Relaxed structures: amorphous Hf75Sc20Si5 oxynitride with 50% N

A learned potential made each cell by melting and quenching, and DFT then relaxed it at 0 K.

A cell of the glass, with its volume free (Hf30N30O31Sc8Si2), relaxed in r2SCAN+rVV10:
101
Lattice="10.8041 0 0 0 10.8041 0 0 0 10.8041" pbc="T T T"
Hf 1.01 5.137 0.244
O 7.624 10.58 0.442
N 7.707 2.571 0.511
N 2.763 6.491 0.679
N 4.962 9.099 0.772
Hf 3.405 2.627 0.908
Hf 3.358 10.385 0.851
N 7.049 5.689 0.998
O 10.135 1.469 1.231
O 2.013 1.211 1.271
Hf 6.27 3.894 1.27
Hf 5.551 7.214 1.296
Sc 1.307 8.004 1.334
Hf 8.725 7.016 1.44
N 5.125 1.113 1.62
O 10.134 5.506 1.587
Hf 9.655 10.246 1.644
O 1.589 4.058 1.917
O 4.34 4.257 1.882
Hf 6.346 10.092 1.984
N 10.176 8.395 2.29
Hf 8.423 2.183 2.429
O 2.419 9.338 2.396
N 7.107 8.08 2.491
Hf 3.167 5.693 2.719
Hf 0.94 1.815 2.924
N 8.1 0.237 3.01
N 4.58 7.087 3.114
N 6.64 3.053 3.199
Sc 0.231 5.026 3.25
O 1.457 6.847 3.154
O 0.209 10.792 3.181
O 3.085 2.262 3.272
N 10.015 3.084 3.342
Hf 4.944 1.501 3.726
O 5.279 10.203 3.746
Sc 3.741 8.895 3.875
Hf 0.472 8.806 4.118
Hf 6.45 7.448 4.407
O 2.855 4.809 4.546
Si 6.409 3.848 4.68
N 5.951 5.468 4.948
O 1.026 2.246 5.024
O 2.184 9.484 4.959
Hf 8.061 10.714 5.058
O 4.987 3.123 5.212
O 10.742 5.012 5.162
O 8.215 6.584 5.205
O 9.649 9.421 5.165
O 3.736 0.951 5.289
Hf 9.895 3.124 5.394
Hf 2.856 2.819 5.514
N 7.798 3.637 5.697
N 7.082 9.001 5.752
O 6.525 1.009 5.879
N 0.505 7.626 5.873
N 4.392 7.756 5.885
Sc 4.146 5.654 5.956
N 9.233 1.269 6.16
Hf 9.117 7.87 6.451
Hf 7.186 5.425 6.759
Hf 0.868 5.901 6.797
Hf 2.535 8.63 6.752
Sc 4.753 0.771 7.002
O 2.568 4.445 7.061
Hf 7.589 2.21 7.34
O 10.548 3.883 7.323
Hf 5.809 8.66 7.3
N 3.027 2.014 7.61
O 5.27 4.945 7.589
Sc 10.182 0.336 7.734
N 7.204 7.228 7.772
O 1.08 9.815 7.779
N 3.851 9.823 7.775
N 10.033 6.392 7.98
O 9.425 9.187 8.031
N 5.783 2.101 8.293
N 2.1 7.126 8.251
N 8.02 4.341 8.426
Sc 1.311 3.151 8.487
Si 9.653 4.776 8.491
Hf 4.287 3.459 8.598
O 6.355 10.095 8.737
Hf 2.398 0.288 8.851
N 8.491 1.072 8.891
N 0.549 1.413 9.08
Hf 0.28 8.316 9.122
Sc 7.11 6.187 9.641
Hf 8.108 9.515 9.576
N 10.513 4.101 9.822
O 5.232 6.866 9.945
Hf 3.354 7.604 9.854
O 2.558 3.787 10.068
N 3.856 1.026 10.162
Hf 6.114 1.263 10.185
Hf 9.584 2.192 10.211
N 2.129 9.255 10.348
N 8.235 7.696 10.442
O 5.157 3.276 10.48
O 10.108 9.737 10.472
O 0.284 7.011 10.623

A cell of the glass, with its volume free (Hf29N30O29Sc8Si2), relaxed in r2SCAN+rVV10:
98
Lattice="10.8657 0 0 0 10.8657 0 0 0 10.8657" pbc="T T T"
O 6.097 2.937 0.072
N 3.882 5.333 0.108
Hf 1.769 4.992 0.201
N 5.79 7.907 0.296
N 9.212 0.433 0.362
N 3.946 0.846 0.515
O 8.885 3.199 0.697
O 3.617 9.197 0.813
Hf 5.496 9.96 0.945
N 1.965 7.189 1.088
O 0.407 2.015 1.16
Si 6.833 6.853 1.154
Sc 7.53 1.639 1.262
O 2.642 3.396 1.269
N 1.358 10.387 1.314
O 6.423 5.279 1.387
Sc 4.926 3.936 1.509
Hf 10.37 0.273 1.93
Hf 2.464 1.359 1.88
O 10.314 7.333 2.006
Sc 10.246 3.408 2.275
N 0.849 5.033 2.311
Si 0.966 6.744 2.378
Hf 2.492 9.104 2.523
N 7.369 7.503 2.649
O 6.448 2.689 2.82
N 6.137 10.437 2.776
O 9.101 1.751 2.925
O 3.882 2.551 3.103
O 4.34 8.275 3.205
Hf 2.405 4.024 3.304
Hf 9.036 6.619 3.339
O 3.872 5.341 3.414
O 9.716 10.001 3.425
N 3.045 0.003 3.543
O 8.949 4.593 3.463
O 1.021 2.369 3.573
Hf 5.286 1.168 3.774
N 1.507 7.639 3.784
Hf 6.253 8.69 3.956
Hf 7.887 3.014 4.363
Hf 3.865 6.945 4.609
O 7.118 1.17 4.79
Hf 8.891 0.042 4.929
O 1.691 4.32 5.142
O 5.804 6.88 5.124
O 9.511 7.287 5.096
N 7.315 9.553 5.501
Hf 0.548 2.569 5.574
Hf 2.987 10.81 5.59
N 9.42 2.108 5.668
Hf 0.624 7.908 5.748
N 4.625 1.135 5.76
N 4.407 9.262 6.004
N 7 3.696 6.071
N 2.608 7.111 6.23
N 10.014 9.661 6.269
N 1.612 1.257 6.645
Sc 6.362 5.531 6.641
O 1.683 9.444 6.712
Sc 5.186 2.732 6.845
O 4.268 4.8 6.765
Hf 2.206 5.281 6.835
Hf 8.43 8.442 6.755
Hf 5.809 10.431 7.022
O 0.253 6.331 7.064
O 0.75 3.663 7.319
O 7.836 6.655 7.446
Hf 8.275 2.457 7.49
Hf 3.372 8.504 7.721
N 6.497 1.443 7.943
Sc 0.177 10.448 7.87
N 7.138 9.165 8.279
Hf 1.977 2.356 8.41
N 9.43 0.982 8.488
N 3.944 2.781 8.645
Hf 10.601 5.017 8.635
N 4.563 7.11 8.725
N 4.203 10.454 8.693
O 2.243 5.164 8.83
N 9.02 3.705 8.942
N 6.368 5.095 8.856
Hf 4.389 4.872 9.038
Hf 6.612 7.257 9.157
O 10.002 9.184 9.266
O 1.212 0.798 9.452
N 2.147 8.523 9.487
Hf 8.357 10.446 9.513
Hf 5.223 1.388 9.707
O 0.799 3.437 9.847
Hf 10.093 2.128 10.187
Hf 2.666 10.39 10.204
N 0.051 6.021 10.272
Sc 7.564 4.465 10.41
Sc 0.346 7.95 10.556
N 6.687 0.239 10.701
O 7.907 6.569 10.74
Hf 3.711 7.406 10.69

A cell of the glass, with its volume free (Hf30N30O31Sc8Si2), relaxed in r2SCAN+rVV10:
101
Lattice="10.8814 0 0 0 10.8814 0 0 0 10.8814" pbc="T T T"
Hf 9.953 2.188 0.002
Sc 3.278 1.263 0.066
N 9.981 0.198 0.34
Hf 3.269 7.222 0.33
Sc 5.368 9.85 0.303
Sc 2.168 4.111 0.555
O 1.48 8.245 0.592
Hf 6.935 2.619 0.936
N 5.378 1.074 0.967
N 0.676 2.813 1.126
O 8.867 3.505 1.068
Hf 10.659 7.007 1.082
Sc 7.837 8.182 1.112
O 2.045 0.048 1.36
O 3.934 8.811 1.59
N 1.106 5.484 1.745
N 3.223 2.822 1.873
N 3.938 6.076 1.996
O 6.774 6.781 2.123
N 9.527 8.837 2.056
O 9.468 5.898 2.25
Hf 9.107 0.035 2.27
O 6.304 9.448 2.264
Hf 10.474 4.069 2.418
O 6.5 4.1 2.453
N 7.551 1.41 2.634
Hf 1.638 1.687 2.679
Hf 2.323 9.389 2.848
O 10.363 1.411 2.888
Hf 5.131 7.677 2.887
Hf 5.654 0.506 2.994
Hf 4.469 3.956 2.98
O 0.869 7.86 3.003
Hf 7.842 5.622 3.386
Hf 2.162 6.228 3.357
O 8.925 3.893 3.723
O 3.946 10.424 3.673
O 0.788 3.182 3.902
N 1.255 10.679 4.038
Hf 10.156 8.633 4.149
N 5.284 2.387 4.152
N 3.339 7.863 4.223
Hf 7.366 2.771 4.292
N 3.374 4.844 4.508
O 8.814 7.119 4.475
O 9.274 10.472 4.466
O 0.581 5.597 4.758
Sc 10.464 1.424 4.941
N 5.909 7.584 4.869
O 2.559 1.781 4.955
N 6.094 10.842 5.222
N 7.13 4.96 5.347
Hf 4.651 9.377 5.402
Si 2.076 0.237 5.488
Hf 1.747 3.871 5.618
N 0.473 8.248 5.73
N 8.461 1.925 5.801
Sc 4.524 1.692 5.914
Hf 3.98 6.365 5.861
Hf 7.549 7.28 6.029
Si 0.566 6.612 6.102
Hf 7.86 10.806 6.237
N 3.403 10.698 6.508
O 0.832 0.273 6.562
N 0.252 2.811 6.592
O 8.586 8.919 6.558
N 2.077 5.914 6.737
O 3.046 3.009 7.144
Hf 6.766 4.517 7.229
N 4.444 8.164 7.18
N 4.885 5.354 7.441
Sc 10.763 9.333 7.403
O 5.721 2.642 7.486
N 10.436 6.446 7.488
Hf 9.432 2.455 7.587
O 9.47 0.389 7.761
N 7.263 6.536 8.028
O 6.929 0.037 8.051
Hf 1.59 1.89 8.238
O 8.53 4.161 8.333
Hf 3.366 9.604 8.45
Hf 5.272 7.037 8.605
Hf 1.456 6.508 8.669
N 1.661 8.501 8.687
Hf 4.026 3.975 8.826
Hf 9.15 6.036 8.97
O 10.794 2.546 9.148
Hf 6.087 1.461 9.158
O 10.077 9.184 9.349
N 1.937 0.212 9.381
Sc 8.569 10.529 9.546
O 4.552 0.171 9.551
N 2.653 2.828 9.77
N 3.208 5.71 9.751
N 4.469 8.355 9.971
N 7.887 1.718 10.107
O 5.567 3.369 10.058
O 0.131 5.941 10.108
Hf 0.73 9.905 10.468
O 7.217 9.484 10.597
O 8.846 6.985 10.762

A cell of the glass, with its volume free (Hf29N30O29Sc8Si2), relaxed in r2SCAN+rVV10:
98
Lattice="10.7742 0 0 0 10.7742 0 0 0 10.7742" pbc="T T T"
N 3.098 1.915 0.173
N 5.714 2.905 0.166
N 8.638 7.5 0.186
N 0.335 6.686 0.604
O 2.878 7.774 0.645
Hf 10.15 2.031 0.711
O 9.355 10.712 0.82
N 2.701 5.125 0.932
N 5.637 7.729 1
N 10.404 4.048 1.164
Hf 6.963 4.021 1.343
N 4.213 10.22 1.277
Hf 4.626 1.452 1.425
N 6.709 0.43 1.583
Hf 4.06 6.516 1.764
Sc 2.025 10.581 1.788
O 8.315 2.55 1.886
Hf 0.982 5.249 1.987
N 10.668 8.819 2.09
O 5.441 5.049 2.243
Hf 6.022 9.334 2.219
N 0.42 1.189 2.259
Hf 9.067 7.475 2.262
O 8.157 5.504 2.645
Si 7.284 1.556 2.732
Sc 9.703 10.505 2.838
O 3.216 1.482 2.94
O 6.006 2.621 2.969
N 7.934 8.875 3.275
O 10.554 6.408 3.497
O 2.393 9.586 3.473
Sc 1.329 2.315 3.692
O 1.56 4.33 3.711
N 3.666 6.751 3.786
Sc 0.966 8.352 3.861
N 7.98 0.963 4.119
Hf 9.356 4.812 4.137
N 5.347 9.545 4.089
Hf 5.625 4.506 4.169
Sc 3.703 0.091 4.411
O 10.031 2.983 4.441
O 10.466 9.744 4.598
O 7.482 3.931 4.918
Hf 7.276 9.962 4.96
Sc 2.609 5.379 5.102
O 1.824 1.109 5.175
Hf 4.819 7.836 5.249
N 4.08 3.986 5.295
O 6.126 6.182 5.347
Hf 8.73 2.177 5.796
O 5.032 1.14 5.853
O 9.206 5.576 5.995
O 0.996 7.897 6.067
N 3.276 9.992 6.307
O 1.129 4.995 6.474
Hf 10.256 9.494 6.508
N 8.724 0.177 6.631
O 3.576 6.974 6.623
N 6.17 9.085 6.552
Si 2.109 0.532 6.656
Hf 7.348 5.265 6.803
Hf 4.398 2.707 6.877
O 10.394 2.401 7.03
O 9.169 7.896 7.034
Hf 10.711 6.478 7.263
O 7.955 3.364 7.371
N 2.629 1.899 7.609
N 0.889 10.538 7.6
Hf 5.047 10.532 7.614
O 5.63 4.229 7.678
Hf 2.389 8.616 7.695
Sc 7.518 8.636 8.017
Hf 1.069 3.584 8.054
Hf 4.484 5.885 8.23
N 6.709 6.666 8.222
O 5.595 1.643 8.309
Hf 9.863 0.998 8.431
N 2.859 4.68 8.768
N 0.789 7.803 8.817
N 10.695 5.124 8.86
N 3.474 10.08 8.9
O 3.522 7.491 9.05
Hf 6.867 2.989 9.187
O 9.218 9.802 9.193
N 6.224 9.56 9.439
Hf 2.184 0.848 9.563
N 0.419 2.076 9.608
N 8.347 1.685 9.74
Hf 1.943 6.405 10.054
O 4.995 5.61 10.196
Hf 6.784 6.711 10.301
N 7.665 4.777 10.361
Hf 4.317 8.99 10.443
Sc 3.764 3.845 10.511
Hf 9.671 5.419 10.549
Hf 7.69 10.703 10.473
Hf 10.549 8.745 10.637
O 1.243 10.179 10.694

A cell of the glass, with its volume free (Hf29N29O29Sc7Si2), relaxed in r2SCAN+rVV10:
96
Lattice="10.6919 0 0 0 10.6919 0 0 0 10.6919" pbc="T T T"
Hf 8.838 4.316 0.144
O 7.258 3.036 0.323
Hf 1.341 4.937 0.251
N 6.854 0.175 0.413
Si 2.82 1.453 0.377
O 8.171 7.796 0.419
O 10.141 6.056 0.52
Hf 6.185 7.081 0.552
Hf 4.98 10.072 0.67
Hf 8.638 9.805 0.802
N 9.335 1.046 0.852
N 10.626 3.471 0.902
N 1.413 0.69 1.101
O 2.925 9.084 1.21
N 7.612 5.454 1.454
N 4.033 1.257 1.591
N 4.908 5.918 1.701
Sc 7.463 1.739 1.808
O 1.899 6.216 1.766
N 5.564 8.602 1.944
Hf 8.975 6.79 2.157
Hf 3.647 7.441 2.367
Hf 10.606 1.916 2.454
O 6.213 3.137 2.766
N 8.648 9.3 2.75
Hf 2.277 10.263 2.962
Hf 6.298 5.177 3.112
O 10.123 5.425 3.155
O 8.83 2.228 3.327
N 1.194 8.552 3.279
Hf 4.633 2.033 3.384
O 7.416 7.016 3.476
O 0.505 0.344 3.592
Sc 6.734 9.013 3.63
Hf 1.065 6.512 3.777
O 0.926 2.964 3.866
O 3.062 6.487 4.001
N 3.909 9.097 4.115
Hf 10.187 9.352 4.161
N 5.973 0.737 4.276
O 3.11 1.093 4.44
O 4.179 3.72 4.515
N 7.65 4.541 4.637
O 10.004 7.394 4.749
Sc 10.01 4.093 4.772
O 5.397 6.235 4.816
Sc 7.413 2.503 4.888
Hf 2.276 3.256 5.382
N 1.316 5.04 5.435
Hf 8.088 6.432 5.416
Hf 4.477 10.5 5.486
Hf 3.839 7.451 5.606
O 7.687 8.598 5.574
O 9.085 2.689 6.066
N 10.243 10.245 6.125
Hf 5.233 4.709 6.214
O 1.853 7.794 6.188
N 9.565 5.364 6.484
O 1.118 2.34 6.835
N 6.505 3.049 6.796
N 5.043 8.755 6.766
N 6.909 5.772 7.007
Hf 0.652 6.235 7.043
O 2.845 10.597 6.977
N 3.769 2.964 7.115
Hf 8.668 9.274 7.167
Hf 1.077 9.433 7.235
Sc 9.977 1.382 7.262
N 4.04 6.113 7.286
O 5.281 0.665 7.53
Hf 8.274 4.178 7.506
Si 5.256 2.313 7.659
N 10.322 8.043 7.795
O 8.296 0.295 8.089
Hf 6.069 7.258 8.06
Hf 2.447 1.714 8.223
Hf 4.213 9.73 8.427
O 7.847 8.073 8.608
N 0.714 0.316 8.799
O 2.449 8.563 8.892
N 9.207 2.758 8.994
N 1.197 5.93 9.051
Hf 3.333 6.508 9.133
O 8.635 5.43 9.182
O 5.542 2.595 9.259
Sc 7.413 1.533 9.515
N 5.599 5.918 9.608
Hf 9.586 7.224 9.552
N 5.12 8.503 9.806
N 3.409 0.328 9.861
N 2.098 2.676 10.073
Hf 10.674 1.863 10.202
O 3.311 4.957 10.411
Hf 1.53 9.727 10.416
Sc 5.193 4.266 10.62
O 10.393 8.911 10.627

A cell of the glass, with its volume free (Hf30N30O31Sc8Si2), relaxed in r2SCAN+rVV10:
101
Lattice="10.7944 0 0 0 10.7944 0 0 0 10.7944" pbc="T T T"
O 6.623 6.107 0.137
N 3.626 6.518 0.22
O 6.024 8.74 0.169
Hf 7.9 7.706 0.478
O 4.952 0.199 0.639
O 3.019 9.331 0.612
O 7.638 0.709 0.746
Hf 10.573 4.774 0.747
O 5.172 2.885 0.826
Hf 5.13 5.008 0.907
N 0.324 9.27 0.907
Hf 9.547 10.628 1.002
O 1.879 1.178 1.217
N 9.317 6.417 1.24
Hf 7.242 2.649 1.281
N 1.253 6.69 1.311
N 8.951 3.702 1.602
Sc 3.738 1.633 1.702
Si 2.9 6.723 1.744
O 8.688 9.011 2.042
Hf 4.786 9.356 1.959
Sc 1.672 10.262 2.131
Hf 10.547 7.81 2.308
N 6.381 4.294 2.481
O 3.621 5.337 2.459
N 0.682 3.843 2.55
N 6.594 7.157 2.636
Hf 8.103 5.505 2.742
O 10.243 0.763 2.782
N 3.601 7.829 2.873
N 3.551 10.692 3.034
O 7.311 1.813 3.244
Hf 9.964 2.783 3.237
O 6.308 10.085 3.165
N 3.763 2.675 3.639
Hf 2.279 4.303 3.599
N 9.146 7.022 3.905
Hf 7.638 8.459 3.89
N 0.59 9.141 3.982
Si 6.977 0.456 4.14
Hf 5.717 3.201 4.103
O 8.649 4.165 4.271
Hf 5.201 6.545 4.256
O 1.461 6.35 4.367
Hf 2.516 8.271 4.638
N 8.294 10.462 4.838
Hf 10.252 0.069 4.916
Hf 3.781 0.702 4.875
N 5.835 1.132 5.249
N 5.597 4.794 5.246
N 10.44 2.244 5.267
Hf 10.486 7.205 5.412
N 6.293 7.889 5.357
O 1.999 4.103 5.491
N 3.732 6.859 5.803
N 3.48 9.67 5.838
O 2.241 1.08 6.207
Hf 9.058 4.105 6.19
O 1.359 7.987 6.455
Hf 1.182 2.665 6.573
N 10.661 5.384 6.601
Hf 2.049 5.892 6.665
N 9.349 7.827 6.93
Hf 4.804 8.47 6.919
O 10.579 10.413 6.874
Sc 7.375 7.324 7.111
O 8.374 2.546 7.232
Hf 6.718 1.132 7.262
Hf 4.982 4.819 7.265
O 7.825 5.242 7.28
Sc 1.803 9.838 7.311
O 5.765 2.927 7.542
N 2.997 4.378 7.696
N 5.556 6.69 7.925
N 6.956 9.316 7.89
Hf 9.172 9.486 8.176
O 0.324 2.444 8.35
Hf 10.194 6.412 8.464
O 8.229 0.63 8.698
N 3.575 8.759 8.709
N 5.4 0.595 8.761
N 1.459 6.385 8.905
Hf 9.228 2.507 9.146
O 10.783 8.469 9.058
O 1.737 10.715 9.17
Sc 7.479 5.107 9.338
O 8.329 7.041 9.323
Sc 5.136 2.631 9.512
N 9.581 4.595 9.558
N 4.902 4.681 9.62
Hf 2.705 4.955 9.634
Sc 4.995 7.347 9.712
Hf 3.668 10.599 9.783
O 3.324 1.898 9.919
O 7.327 3.048 10.018
Hf 6.765 10.449 9.977
Sc 1.327 1.79 10.132
Hf 1.614 8.147 10.256
O 8.623 9.441 10.272
O 10.133 1.398 10.601
O 1.429 3.822 10.64
